Relaxed structures from a DFT study of the intrinsic stacking fault on (111) in a random zinc-blende Ga0.5Al0.5Sb alloy

They can include metastable forms and reference structures, such as a clean host or a free molecule. Learned potentials proposed many of the starting structures, and made any amorphous part.

The alloy (36 Al, 36 Ga and 72 Sb atoms), relaxed in r2SCAN:
144
Lattice="13.0602 -7.5403 0 0 15.0807 0 -2.1767 1.2567 21.3609" pbc="T T T"
Al 6.53 -1.248 0.449
Ga 8.711 2.498 0.444
Ga -0.004 10.051 0.447
Al 8.714 -5.021 0.451
Ga 10.883 -1.255 0.455
Ga 2.178 -1.249 0.454
Al 0.008 2.525 0.458
Ga 4.353 2.511 0.455
Ga 2.174 6.279 0.462
Al 6.53 6.276 0.451
Al 10.889 6.281 0.455
Al 4.345 10.055 0.452
Sb 8.718 -5.031 3.137
Sb 10.865 -1.272 3.128
Sb 2.174 -1.237 3.129
Sb 6.523 -1.244 3.132
Sb -0.005 2.521 3.143
Sb 4.342 2.516 3.128
Sb 8.708 2.495 3.119
Sb 2.179 6.267 3.128
Sb 6.551 6.287 3.134
Sb 10.889 6.293 3.136
Sb -0.001 10.052 3.119
Sb 4.356 10.056 3.133
Al 6.538 -3.763 4.025
Ga 10.882 -3.774 4.033
Ga -0.003 0.014 4.025
Ga 4.35 0.013 4.019
Ga 8.699 -0.008 4.023
Ga 2.171 3.764 4.027
Al 6.534 3.764 4.017
Al 10.879 3.769 4.016
Al -0.008 7.528 4.009
Al 4.36 7.533 4.022
Ga 8.722 7.543 4.032
Al 2.174 11.319 4.012
Sb 6.54 -3.767 6.693
Sb 10.882 -3.77 6.689
Sb -0.008 0.009 6.682
Sb 4.358 0.014 6.677
Sb 8.699 -0.006 6.684
Sb 2.176 3.783 6.686
Sb 6.535 3.768 6.69
Sb 10.874 3.765 6.688
Sb -0.006 7.531 6.682
Sb 4.358 7.532 6.693
Sb 8.716 7.532 6.689
Sb 2.174 11.312 6.682
Ga 10.879 -6.282 7.57
Al 4.356 -2.505 7.57
Ga 8.713 -2.513 7.574
Al 10.878 1.249 7.582
Al 2.175 1.263 7.571
Ga 6.535 1.259 7.569
Ga -0.006 5.026 7.569
Ga 4.358 5.021 7.568
Ga 8.709 5.022 7.577
Al 2.173 8.791 7.578
Al 6.54 8.796 7.58
Al -0.008 12.571 7.575
Sb 4.348 -2.503 10.24
Sb 8.716 -2.519 10.233
Sb 2.174 1.245 10.243
Sb 6.546 1.26 10.23
Sb -0.011 5.029 10.229
Sb 4.353 5.026 10.226
Sb 8.721 5.016 10.236
Sb 2.169 8.805 10.248
Sb 6.54 8.805 10.249
Sb 10.878 8.788 10.233
Sb 0.002 12.568 10.248
Sb 10.888 1.251 10.254
Ga 8.717 -5.024 11.125
Al 6.535 -1.255 11.127
Ga 10.878 -1.261 11.127
Al -0.007 2.513 11.129
Al 4.356 2.508 11.121
Ga 8.717 2.509 11.125
Al 2.17 6.282 11.121
Al 6.538 6.281 11.12
Ga 10.886 6.279 11.117
Ga -0.004 10.06 11.134
Al 4.352 10.064 11.138
Ga 2.175 13.819 11.137
Sb 8.705 -5.014 13.786
Sb 2.186 -1.255 13.793
Sb 6.526 -1.25 13.8
Sb 10.871 -1.259 13.787
Sb -0.009 2.527 13.803
Sb 4.343 2.506 13.795
Sb 8.704 2.501 13.787
Sb 2.175 6.268 13.793
Sb 6.527 6.279 13.789
Sb 10.883 6.289 13.776
Sb 0.011 10.06 13.79
Sb 4.355 10.065 13.81
Ga 6.535 -3.757 14.679
Ga 10.872 -3.76 14.679
Al 0.003 0.003 14.679
Ga 4.353 0.002 14.686
Ga 8.7 -0.008 14.677
Ga 2.175 3.762 14.687
Al 6.526 3.761 14.685
Al 10.884 3.773 14.674
Al -0.003 7.537 14.673
Al 4.35 7.537 14.687
Al 8.705 7.542 14.675
Ga 2.18 11.321 14.68
Sb 6.538 -3.769 17.337
Sb 10.875 -3.765 17.339
Sb 4.354 0.014 17.345
Sb 8.7 0.003 17.338
Sb 2.184 3.764 17.345
Sb -0.007 7.542 17.342
Sb 8.713 7.525 17.347
Sb 2.166 11.317 17.34
Sb 0.011 -0.001 17.351
Sb 6.537 3.766 17.357
Sb 10.883 3.78 17.35
Sb 4.352 7.523 17.355
Al 10.886 -6.286 18.241
Al 4.353 -2.507 18.229
Ga 8.704 -2.505 18.226
Ga 2.18 1.26 18.237
Ga 6.531 1.258 18.234
Al 10.878 1.261 18.247
Al 0.001 5.027 18.237
Ga 4.358 5.009 18.245
Ga 8.707 5.019 18.248
Al 2.172 8.795 18.239
Al 6.535 8.79 18.234
Ga -0.004 12.574 18.243
Sb 10.891 -6.279 20.922
Sb 4.35 -2.512 20.912
Sb 8.713 -2.501 20.904
Sb 2.169 1.263 20.912
Sb 6.54 1.254 20.908
Sb 10.884 1.253 20.932
Sb 0.013 5.034 20.922
Sb 4.356 5.008 20.918
Sb 8.705 5.016 20.918
Sb 2.164 8.791 20.921
Sb 6.533 8.797 20.914
Sb -0.012 12.577 20.917

The alloy (36 Al, 36 Ga and 72 Sb atoms), relaxed in r2SCAN:
144
Lattice="13.0602 -7.5403 0 0 15.0807 0 0 -2.5135 21.361" pbc="T T T"
Ga 4.354 2.508 0.45
Al 8.709 2.504 0.442
Al 0.005 10.051 0.448
Al 8.705 -5.015 0.452
Ga 6.529 -1.255 0.454
Ga 10.884 -1.273 0.45
Al 2.186 -1.247 0.451
Ga -0.001 2.525 0.461
Ga 2.173 6.279 0.457
Al 6.52 6.284 0.45
Al 10.89 6.286 0.455
Ga 4.348 10.065 0.462
Sb 8.701 -5.015 3.134
Sb 13.041 -5.038 3.132
Sb 2.175 -1.251 3.139
Sb 6.517 -1.253 3.127
Sb 10.883 -1.276 3.123
Sb 4.358 2.496 3.12
Sb 8.729 2.515 3.128
Sb 2.176 6.28 3.125
Sb 6.534 6.282 3.132
Sb 10.895 6.276 3.14
Sb 0.006 10.065 3.132
Sb 4.348 10.074 3.134
Ga 6.527 -3.757 4.018
Ga 10.875 -3.778 4.028
Ga 0 -0.005 4.029
Ga 4.347 -0.005 4.026
Al 8.709 -0.005 4.017
Al 13.055 0 4.015
Al 2.172 3.755 4.01
Al 6.538 3.759 4.019
Ga 10.899 3.771 4.033
Al 4.353 7.547 4.012
Al 8.715 7.546 4.026
Ga 2.172 11.325 4.027
Sb 6.535 -3.756 6.677
Sb 10.876 -3.776 6.687
Sb -0.001 0 6.686
Sb 4.352 0.013 6.686
Sb 8.711 -0.001 6.691
Sb 13.05 -0.004 6.687
Sb 2.172 3.76 6.683
Sb 6.535 3.76 6.691
Sb 10.893 3.76 6.689
Sb 4.351 7.541 6.682
Sb 8.717 7.543 6.694
Sb 2.168 11.32 6.683
Ga 10.89 -6.283 7.574
Al 4.351 -2.506 7.57
Ga 8.71 -2.51 7.569
Al 13.055 -2.52 7.581
Ga 2.17 1.255 7.57
Ga 6.534 1.251 7.569
Ga 10.885 1.252 7.579
Al 4.351 5.02 7.578
Al 8.716 5.024 7.58
Ga 13.054 5.03 7.57
Al 2.169 8.801 7.575
Al 6.532 8.806 7.57
Sb 10.891 -6.286 10.233
Sb 4.349 -2.521 10.242
Sb 8.72 -2.507 10.23
Sb 10.896 1.249 10.237
Sb 2.163 1.261 10.23
Sb 6.527 1.26 10.226
Sb 4.345 5.038 10.249
Sb 8.715 5.038 10.249
Sb 13.052 5.021 10.233
Sb 2.177 8.801 10.248
Sb 6.522 8.811 10.24
Sb 0.003 5.025 10.253
Al 8.711 -5.023 11.126
Ga 13.054 -5.028 11.127
Al 2.169 -1.255 11.128
Al 6.531 -1.259 11.122
Ga 10.892 -1.26 11.125
Al 4.345 2.514 11.122
Al 8.713 2.513 11.121
Ga 2.171 6.292 11.134
Al 6.528 6.297 11.138
Ga 10.892 6.289 11.125
Ga 0.001 10.052 11.117
Ga 4.349 10.052 11.136
Sb 8.705 -5.025 13.799
Sb 13.05 -5.032 13.787
Sb 6.521 -1.267 13.795
Sb 10.883 -1.273 13.787
Sb 2.17 -1.247 13.802
Sb 4.354 2.495 13.793
Sb 8.705 2.505 13.791
Sb 2.19 6.285 13.79
Sb 6.535 6.291 13.809
Sb 10.882 6.294 13.787
Sb 0.002 10.056 13.776
Sb 4.364 10.053 13.793
Ga 13.05 -7.533 14.677
Ga 6.532 -3.772 14.683
Ga 10.877 -3.781 14.678
Ga 4.352 -0.012 14.687
Al 8.704 -0.013 14.687
Al 2.177 3.763 14.676
Al 6.528 3.765 14.688
Al 10.883 3.77 14.673
Al 0.003 7.54 14.672
Ga 4.359 7.548 14.676
Ga 8.713 7.551 14.683
Al 2.181 11.311 14.682
Sb 13.052 -7.535 17.336
Sb 6.531 -3.759 17.341
Sb 10.875 -3.768 17.339
Sb 4.359 -0.006 17.345
Sb 2.172 3.77 17.346
Sb 10.888 3.759 17.344
Sb 0.002 7.55 17.348
Sb 4.346 7.546 17.336
Sb 8.713 7.544 17.342
Sb 8.712 -0.008 17.358
Sb 6.528 3.757 17.356
Sb 2.188 11.312 17.353
Ga 10.883 -6.276 18.228
Ga 4.364 -2.511 18.235
Ga 8.705 -2.519 18.239
Al 13.054 -2.512 18.245
Ga 6.532 1.242 18.24
Al 2.174 1.254 18.242
Ga 10.885 1.253 18.236
Al 4.348 5.03 18.244
Al 8.711 5.021 18.239
Ga 2.18 8.802 18.238
Al 6.527 8.806 18.234
Al 0.001 12.569 18.241
Sb 10.892 -6.283 20.906
Sb 4.368 -2.507 20.909
Sb 8.711 -2.534 20.913
Sb 13.056 -2.528 20.927
Sb 6.52 1.249 20.912
Sb 2.179 1.255 20.929
Sb 10.887 1.257 20.905
Sb 4.338 5.039 20.928
Sb 8.705 5.03 20.919
Sb 2.184 8.799 20.911
Sb 6.517 8.805 20.921
Sb 0.004 12.585 20.922

The alloy (36 Al, 36 Ga and 72 Sb atoms), relaxed in r2SCAN:
144
Lattice="13.0602 -7.5403 0 0 15.0807 0 2.1767 1.2567 21.3612" pbc="T T T"
Al 10.882 -1.252 0.449
Ga 8.705 2.51 0.448
Al 8.699 10.057 0.45
Al 2.184 13.822 0.446
Al 13.064 -5.02 0.453
Ga 6.528 -1.247 0.455
Al 4.362 2.52 0.453
Ga 13.064 2.503 0.452
Ga 2.179 6.29 0.467
Ga 6.527 6.278 0.454
Al 10.884 6.278 0.455
Ga 4.347 10.052 0.452
Sb 13.071 -5.03 3.138
Sb 6.527 -1.237 3.129
Sb 10.876 -1.247 3.132
Sb 4.353 2.518 3.14
Sb 8.696 2.514 3.124
Sb 13.061 2.498 3.124
Sb 2.16 6.27 3.135
Sb 6.533 6.266 3.123
Sb 10.905 6.287 3.137
Sb 4.351 10.052 3.121
Sb 8.712 10.055 3.132
Sb 2.184 13.835 3.13
Al 10.892 -3.765 4.029
Ga 4.351 0.013 4.026
Ga 8.704 0.012 4.017
Ga 13.051 -0.007 4.023
Ga 2.177 3.764 4.03
Ga 6.526 3.764 4.025
Al 10.885 3.764 4.018
Al 4.349 7.529 4.011
Al 8.713 7.533 4.021
Ga 13.077 7.543 4.031
Al 2.172 11.313 4.017
Al 6.529 11.318 4.01
Sb 10.894 -3.767 6.696
Sb 4.345 0.009 6.682
Sb 8.712 0.014 6.676
Sb 13.051 -0.006 6.684
Sb 2.175 3.769 6.686
Sb 6.529 3.783 6.685
Sb 10.887 3.768 6.692
Sb 4.349 7.532 6.684
Sb 8.712 7.532 6.692
Sb 13.071 7.531 6.688
Sb 2.168 11.307 6.689
Sb 6.528 11.312 6.681
Al 8.709 -2.505 7.571
Ga 13.067 -2.513 7.574
Ga 2.172 1.259 7.571
Al 6.528 1.263 7.57
Ga 10.887 1.258 7.57
Ga 4.347 5.025 7.568
Ga 8.71 5.021 7.568
Ga 13.061 5.022 7.578
Al 2.17 8.79 7.58
Al 6.527 8.792 7.579
Al 10.894 8.794 7.58
Al 4.346 12.571 7.575
Sb 8.697 -2.502 10.24
Sb 13.066 -2.519 10.233
Sb 2.167 1.248 10.234
Sb 6.524 1.245 10.242
Sb 10.895 1.26 10.231
Sb 4.338 5.028 10.228
Sb 8.702 5.026 10.226
Sb 13.071 5.016 10.236
Sb 6.519 8.806 10.249
Sb 10.889 8.805 10.249
Sb 4.352 12.568 10.248
Sb 2.177 8.792 10.253
Ga 13.068 -5.024 11.126
Ga 6.525 -1.261 11.137
Al 10.886 -1.255 11.127
Al 4.344 2.513 11.129
Al 8.706 2.509 11.122
Ga 13.067 2.508 11.124
Ga 2.169 6.28 11.127
Al 6.52 6.282 11.121
Al 10.888 6.28 11.12
Ga 4.346 10.061 11.134
Al 8.703 10.065 11.138
Ga 2.176 13.82 11.117
Sb 13.061 -5.014 13.788
Sb 6.543 -1.255 13.793
Sb 10.885 -1.251 13.8
Sb 4.35 2.527 13.802
Sb 8.7 2.507 13.795
Sb 13.062 2.5 13.787
Sb 2.168 6.283 13.787
Sb 6.533 6.268 13.792
Sb 10.884 6.279 13.79
Sb 4.369 10.06 13.79
Sb 8.713 10.065 13.809
Sb 2.18 13.83 13.776
Ga 10.891 -3.757 14.683
Al 4.36 0.003 14.681
Ga 8.711 0.001 14.682
Ga 13.056 -0.007 14.681
Ga 2.168 3.78 14.676
Ga 6.532 3.761 14.689
Al 10.883 3.761 14.686
Al 4.356 7.537 14.673
Al 8.706 7.537 14.686
Al 13.061 7.542 14.676
Al 2.18 11.314 14.671
Ga 6.537 11.32 14.679
Sb 10.887 -3.77 17.341
Sb 8.708 0.01 17.34
Sb 13.051 0.004 17.342
Sb 2.168 3.775 17.335
Sb 6.539 3.765 17.346
Sb 4.35 7.543 17.342
Sb 13.062 7.524 17.348
Sb 2.175 11.322 17.347
Sb 6.521 11.315 17.341
Sb 4.365 -0.003 17.352
Sb 10.891 3.765 17.357
Sb 8.704 7.526 17.353
Al 8.703 -2.506 18.236
Ga 13.055 -2.508 18.224
Al 2.177 1.254 18.236
Ga 6.54 1.256 18.232
Ga 10.877 1.258 18.237
Al 4.352 5.028 18.236
Ga 8.715 5.015 18.242
Ga 13.06 5.018 18.25
Al 2.174 8.804 18.242
Al 6.527 8.796 18.244
Al 10.885 8.788 18.241
Ga 4.352 12.567 18.242
Sb 8.692 -2.503 20.923
Sb 13.058 -2.512 20.901
Sb 2.178 1.259 20.915
Sb 6.54 1.258 20.907
Sb 10.874 1.26 20.912
Sb 4.359 5.042 20.919
Sb 8.719 5.032 20.914
Sb 13.064 5.011 20.92
Sb 2.186 8.798 20.924
Sb 6.53 8.796 20.931
Sb 10.874 8.792 20.922
Sb 4.35 12.555 20.915

The alloy (36 Al, 36 Ga and 72 Sb atoms), relaxed in r2SCAN:
144
Lattice="13.0602 -7.5403 0 0 15.0807 0 0 -2.5135 21.361" pbc="T T T"
Al 10.891 -6.276 0.437
Ga 4.356 -2.512 0.435
Al 8.71 -2.51 0.434
Ga 13.058 -2.507 0.434
Al 2.184 1.253 0.441
Ga 6.528 1.253 0.425
Ga 10.881 1.26 0.428
Ga 4.344 5.026 0.428
Al 8.704 5.02 0.434
Ga 2.173 8.8 0.435
Al 6.522 8.801 0.441
Al 0.004 12.561 0.436
Sb 10.904 -6.279 3.121
Sb 4.355 -2.514 3.113
Sb 8.714 -2.522 3.119
Sb 13.048 -2.516 3.107
Sb 2.178 1.237 3.124
Sb 6.517 1.244 3.101
Sb 10.875 1.27 3.101
Sb 4.351 5.029 3.099
Sb 8.718 5.023 3.118
Sb 13.059 5.03 3.123
Sb 2.174 8.815 3.105
Sb 6.538 8.811 3.12
Ga 6.533 -3.76 4.011
Ga 10.885 -3.776 4.019
Ga 0.005 -0.006 4.025
Ga 4.352 -0.009 4.013
Al 8.703 -0.001 4.008
Al 13.052 0.009 3.997
Al 2.172 3.761 4.003
Al 6.53 3.761 4.003
Ga 10.892 3.769 4.017
Al 8.721 7.546 4.014
Al 4.352 7.55 3.999
Ga 2.175 11.322 4.008
Sb 6.539 -3.756 6.681
Sb 10.876 -3.777 6.69
Sb -0.001 -0.003 6.693
Sb 4.353 0.012 6.687
Sb 8.709 0.002 6.695
Sb 13.047 0 6.684
Sb 2.17 3.76 6.686
Sb 6.533 3.758 6.689
Sb 10.893 3.759 6.688
Sb 4.351 7.54 6.681
Sb 8.721 7.543 6.694
Sb 2.168 11.32 6.68
Ga 10.891 -6.284 7.582
Al 4.351 -2.509 7.573
Ga 8.712 -2.509 7.576
Al 13.054 -2.516 7.583
Ga 2.171 1.254 7.576
Ga 6.531 1.251 7.576
Ga 10.884 1.253 7.587
Al 4.35 5.019 7.581
Al 8.715 5.023 7.58
Ga 13.054 5.025 7.577
Al 2.168 8.802 7.575
Al 6.534 8.804 7.573
Sb 10.891 -6.289 10.24
Sb 4.348 -2.524 10.245
Sb 8.72 -2.508 10.236
Sb 10.896 1.247 10.244
Sb 2.163 1.259 10.235
Sb 6.526 1.258 10.232
Sb 8.715 5.035 10.25
Sb 13.052 5.017 10.239
Sb 2.178 8.799 10.249
Sb 6.523 8.808 10.243
Sb 0.002 5.025 10.255
Sb 4.345 5.036 10.251
Al 8.71 -5.024 11.131
Ga 13.053 -5.027 11.13
Al 2.169 -1.257 11.133
Al 6.53 -1.26 11.126
Ga 10.893 -1.261 11.13
Al 4.344 2.514 11.127
Al 8.712 2.512 11.124
Ga 2.172 6.292 11.135
Al 6.528 6.295 11.141
Ga 10.891 6.286 11.13
Ga 0.003 10.05 11.122
Ga 4.35 10.05 11.139
Sb 8.706 -5.02 13.804
Sb 13.048 -5.027 13.789
Sb 6.52 -1.262 13.799
Sb 10.883 -1.267 13.792
Sb 2.17 -1.243 13.807
Sb 4.353 2.498 13.798
Sb 8.705 2.511 13.794
Sb 2.191 6.291 13.79
Sb 6.536 6.295 13.812
Sb 10.883 6.297 13.791
Sb 0.002 10.06 13.781
Sb 4.366 10.056 13.795
Ga 13.05 -7.529 14.68
Ga 6.533 -3.768 14.687
Ga 10.877 -3.776 14.683
Ga 4.352 -0.009 14.693
Al 8.703 -0.008 14.688
Al 2.175 3.767 14.675
Al 6.527 3.767 14.691
Al 10.883 3.772 14.679
Al 0.004 7.543 14.676
Ga 4.359 7.55 14.68
Ga 8.713 7.554 14.686
Al 2.183 11.313 14.685
Sb 13.05 -7.539 17.34
Sb 6.534 -3.76 17.345
Sb 10.873 -3.769 17.345
Sb 2.169 3.769 17.344
Sb 4.346 7.542 17.339
Sb 8.714 7.54 17.345
Sb 4.358 -0.011 17.352
Sb 8.711 -0.005 17.36
Sb 6.528 3.752 17.36
Sb 10.887 3.753 17.35
Sb 0.002 7.55 17.352
Sb 2.19 11.305 17.357
Ga 10.882 -6.277 18.225
Ga 4.365 -2.518 18.236
Ga 8.704 -2.511 18.238
Al 13.054 -2.51 18.242
Ga 6.53 1.239 18.244
Ga 10.884 1.246 18.241
Al 2.173 1.255 18.236
Al 4.347 5.023 18.238
Al 8.711 5.018 18.238
Ga 2.181 8.797 18.241
Al 6.527 8.803 18.23
Al 0.002 12.562 18.235
Sb 10.893 -6.274 20.889
Sb 4.363 -2.52 20.896
Sb 8.708 -2.505 20.899
Sb 13.057 -2.51 20.914
Sb 6.515 1.25 20.902
Sb 10.885 1.25 20.897
Sb 2.171 1.261 20.909
Sb 4.342 5.024 20.909
Sb 8.707 5.031 20.907
Sb 2.189 8.793 20.902
Sb 6.526 8.804 20.902
Sb 0.005 12.566 20.903

The alloy (36 Al, 36 Ga and 72 Sb atoms), relaxed in r2SCAN:
144
Lattice="13.0602 -7.5403 0 0 15.0807 0 2.1767 1.2567 21.3605" pbc="T T T"
Al 8.709 -2.503 0.432
Ga 13.065 -2.505 0.437
Al 2.183 1.259 0.441
Ga 6.53 1.256 0.433
Ga 10.881 1.251 0.433
Ga 4.345 5.02 0.436
Al 8.699 5.017 0.433
Al 13.066 5.022 0.432
Ga 2.17 8.792 0.437
Al 6.521 8.796 0.439
Al 10.89 8.802 0.438
Ga 4.355 12.572 0.426
Sb 8.715 -2.499 3.115
Sb 13.078 -2.512 3.11
Sb 10.885 1.249 3.108
Sb 2.179 1.259 3.126
Sb 6.531 1.255 3.111
Sb 4.353 5.009 3.11
Sb 8.691 5.013 3.118
Sb 13.054 5.04 3.115
Sb 2.164 8.796 3.108
Sb 6.529 8.8 3.117
Sb 10.896 8.795 3.121
Sb 4.35 12.583 3.101
Al 10.897 -3.763 4.012
Ga 4.354 0.008 4.006
Ga 8.71 0.01 4.006
Ga 13.057 -0.007 4.003
Ga 2.182 3.768 4.013
Ga 6.52 3.76 4.013
Al 10.88 3.768 4.013
Al 4.346 7.531 4.004
Al 8.71 7.533 4.014
Ga 13.072 7.543 4.022
Al 2.172 11.319 4.004
Al 6.53 11.325 4.003
Sb 10.899 -3.766 6.693
Sb 4.345 0.009 6.678
Sb 8.716 0.014 6.678
Sb 13.05 -0.007 6.68
Sb 2.176 3.77 6.685
Sb 6.525 3.782 6.686
Sb 10.886 3.77 6.698
Sb 4.346 7.529 6.687
Sb 8.713 7.53 6.696
Sb 13.071 7.53 6.692
Sb 2.167 11.31 6.688
Sb 6.529 11.313 6.684
Al 8.712 -2.504 7.573
Ga 13.069 -2.512 7.58
Ga 2.173 1.259 7.574
Al 6.528 1.262 7.571
Ga 10.89 1.259 7.576
Ga 4.345 5.024 7.578
Ga 8.707 5.02 7.576
Ga 13.062 5.023 7.587
Al 2.168 8.791 7.581
Al 6.526 8.79 7.581
Al 10.894 8.796 7.583
Al 4.346 12.573 7.579
Sb 8.7 -2.502 10.243
Sb 13.068 -2.518 10.238
Sb 2.17 1.249 10.237
Sb 6.526 1.245 10.243
Sb 10.898 1.261 10.236
Sb 4.34 5.029 10.236
Sb 8.703 5.027 10.232
Sb 13.073 5.017 10.244
Sb 2.178 8.794 10.254
Sb 6.521 8.807 10.252
Sb 10.891 8.807 10.252
Sb 4.354 12.57 10.251
Ga 13.069 -5.024 11.129
Ga 6.527 -1.261 11.14
Al 10.887 -1.255 11.131
Al 4.346 2.512 11.132
Al 8.707 2.508 11.125
Ga 13.069 2.509 11.13
Ga 2.169 6.282 11.13
Al 6.521 6.284 11.126
Al 10.889 6.282 11.124
Ga 4.347 10.061 11.136
Al 8.704 10.065 11.142
Ga 2.179 13.821 11.122
Sb 13.058 -5.017 13.791
Sb 6.541 -1.258 13.796
Sb 10.88 -1.253 13.804
Sb 4.344 2.523 13.806
Sb 8.695 2.504 13.797
Sb 13.058 2.499 13.792
Sb 2.162 6.28 13.79
Sb 6.528 6.266 13.797
Sb 10.879 6.278 13.793
Sb 4.365 10.057 13.791
Sb 8.711 10.062 13.814
Sb 2.177 13.828 13.781
Ga 10.889 -3.759 14.687
Al 4.359 0 14.685
Ga 8.708 0 14.688
Ga 13.053 -0.008 14.684
Ga 2.165 3.779 14.68
Ga 6.527 3.759 14.691
Al 10.878 3.76 14.688
Al 4.351 7.535 14.675
Al 8.702 7.535 14.692
Al 13.058 7.54 14.678
Al 2.179 11.312 14.676
Ga 6.534 11.317 14.681
Sb 10.894 -3.767 17.346
Sb 8.712 0.014 17.345
Sb 13.052 0.004 17.345
Sb 2.168 3.776 17.339
Sb 6.537 3.763 17.349
Sb 4.348 7.543 17.343
Sb 6.525 11.314 17.34
Sb 4.37 -0.002 17.358
Sb 10.89 3.77 17.359
Sb 8.708 7.526 17.361
Sb 13.067 7.526 17.35
Sb 2.18 11.324 17.352
Al 8.706 -2.505 18.229
Ga 13.061 -2.504 18.229
Al 2.181 1.255 18.233
Ga 6.543 1.257 18.237
Ga 10.882 1.264 18.236
Al 4.352 5.029 18.234
Ga 8.708 5.011 18.242
Ga 13.062 5.018 18.244
Al 2.172 8.804 18.24
Al 6.525 8.794 18.24
Al 10.89 8.791 18.237
Ga 4.359 12.569 18.241
Sb 8.703 -2.509 20.901
Sb 13.07 -2.503 20.893
Sb 2.182 1.257 20.901
Sb 6.541 1.256 20.898
Sb 10.882 1.269 20.897
Sb 4.349 5.034 20.906
Sb 8.69 5.019 20.901
Sb 13.062 5.015 20.9
Sb 2.173 8.799 20.912
Sb 6.517 8.788 20.911
Sb 10.884 8.798 20.905
Sb 4.366 12.558 20.9

The alloy (36 Al, 36 Ga and 72 Sb atoms), relaxed in r2SCAN:
144
Lattice="13.0602 -7.5403 0 0 15.0807 0 -2.1767 1.2567 21.3606" pbc="T T T"
Al 10.887 -6.277 0.439
Ga 4.357 -2.51 0.427
Al 8.713 -2.505 0.434
Al 2.184 1.259 0.444
Ga 6.532 1.252 0.427
Ga 10.878 1.253 0.43
Ga 0 5.028 0.438
Ga 4.342 5.022 0.434
Al 8.702 5.023 0.432
Ga 2.174 8.793 0.432
Al 6.525 8.796 0.444
Al 0.006 12.563 0.433
Sb 10.885 -6.277 3.125
Sb 4.361 -2.501 3.102
Sb 8.729 -2.51 3.118
Sb 6.535 1.246 3.104
Sb 2.179 1.255 3.129
Sb 10.868 1.256 3.104
Sb -0.001 5.008 3.111
Sb 4.339 5.015 3.108
Sb 8.701 5.039 3.115
Sb 2.175 8.801 3.103
Sb 6.543 8.794 3.124
Sb -0.004 12.584 3.115
Al 6.544 -3.761 4.009
Ga 10.891 -3.773 4.022
Ga -0.003 0.012 4.018
Ga 4.362 0.004 4.005
Ga 8.704 -0.005 4.01
Ga 2.171 3.765 4.013
Al 6.526 3.766 4.007
Al 10.877 3.776 4.008
Al -0.007 7.532 3.996
Al 4.353 7.534 4.006
Ga 8.719 7.543 4.022
Al 2.178 11.323 3.999
Sb 6.543 -3.766 6.691
Sb 10.884 -3.771 6.691
Sb -0.01 0.009 6.686
Sb 4.364 0.011 6.677
Sb 8.697 -0.006 6.684
Sb 2.173 3.785 6.686
Sb 6.53 3.77 6.694
Sb 10.871 3.769 6.691
Sb -0.008 7.53 6.682
Sb 4.357 7.529 6.691
Sb 8.717 7.53 6.692
Sb 2.178 11.311 6.681
Al 4.359 -2.506 7.575
Ga 8.714 -2.512 7.579
Al 2.176 1.263 7.569
Ga 6.534 1.26 7.577
Al 10.876 1.251 7.582
Ga -0.007 5.027 7.578
Ga 4.353 5.021 7.576
Ga 8.705 5.022 7.587
Al 2.172 8.79 7.58
Al 6.538 8.796 7.58
Ga 10.877 8.799 7.579
Al -0.006 12.57 7.577
Sb 4.346 -2.503 10.245
Sb 8.714 -2.518 10.238
Sb 2.173 1.246 10.242
Sb 6.544 1.261 10.236
Sb -0.014 5.03 10.236
Sb 4.35 5.028 10.232
Sb 8.718 5.017 10.244
Sb 6.537 8.807 10.25
Sb 10.875 8.789 10.24
Sb 10.885 1.253 10.255
Sb 2.167 8.807 10.251
Sb 0.001 12.568 10.25
Ga 8.715 -5.024 11.129
Al 6.534 -1.254 11.131
Ga 10.876 -1.259 11.131
Al -0.006 2.513 11.131
Al 4.354 2.509 11.125
Ga 8.716 2.508 11.13
Al 2.168 6.284 11.126
Al 6.536 6.283 11.124
Ga 10.886 6.279 11.121
Ga -0.006 10.061 11.136
Al 4.351 10.064 11.142
Ga 2.174 13.82 11.139
Sb 8.707 -5.017 13.791
Sb 2.191 -1.258 13.796
Sb 6.531 -1.253 13.804
Sb 10.873 -1.261 13.79
Sb -0.004 2.523 13.805
Sb 4.346 2.504 13.798
Sb 8.708 2.499 13.792
Sb 2.179 6.266 13.798
Sb 6.53 6.278 13.793
Sb 10.888 6.286 13.781
Sb 0.016 10.057 13.791
Sb 4.361 10.062 13.813
Ga 6.538 -3.758 14.686
Ga 10.875 -3.762 14.679
Al 0.007 0 14.685
Ga 4.357 0 14.687
Ga 8.702 -0.008 14.683
Ga 2.176 3.759 14.692
Al 6.528 3.76 14.688
Al 10.888 3.771 14.677
Al 0 7.535 14.675
Al 4.352 7.535 14.692
Al 8.709 7.54 14.678
Ga 2.184 11.317 14.68
Sb 6.535 -3.766 17.344
Sb 10.872 -3.765 17.338
Sb 4.354 0.013 17.345
Sb 8.694 0.004 17.344
Sb -0.01 7.544 17.345
Sb 2.168 11.315 17.34
Sb 0.011 -0.002 17.358
Sb 2.18 3.764 17.35
Sb 6.532 3.77 17.36
Sb 10.883 3.782 17.353
Sb 4.35 7.525 17.36
Sb 8.709 7.526 17.35
Al 10.884 -6.285 18.236
Al 4.35 -2.505 18.231
Ga 8.705 -2.505 18.226
Ga 2.185 1.257 18.236
Ga 6.525 1.263 18.234
Al 10.875 1.263 18.244
Al -0.005 5.029 18.234
Ga 4.351 5.012 18.245
Ga 8.706 5.019 18.243
Al 2.169 8.795 18.239
Al 6.533 8.792 18.234
Ga 0.003 12.569 18.24
Sb 10.888 -6.281 20.904
Sb 4.351 -2.51 20.903
Sb 8.716 -2.504 20.889
Sb 2.186 1.254 20.897
Sb 6.53 1.266 20.894
Sb 10.88 1.256 20.915
Sb -0.004 5.033 20.906
Sb 4.338 5.02 20.903
Sb 8.709 5.016 20.899
Sb 2.168 8.79 20.91
Sb 6.53 8.8 20.902
Sb 0.013 12.559 20.899
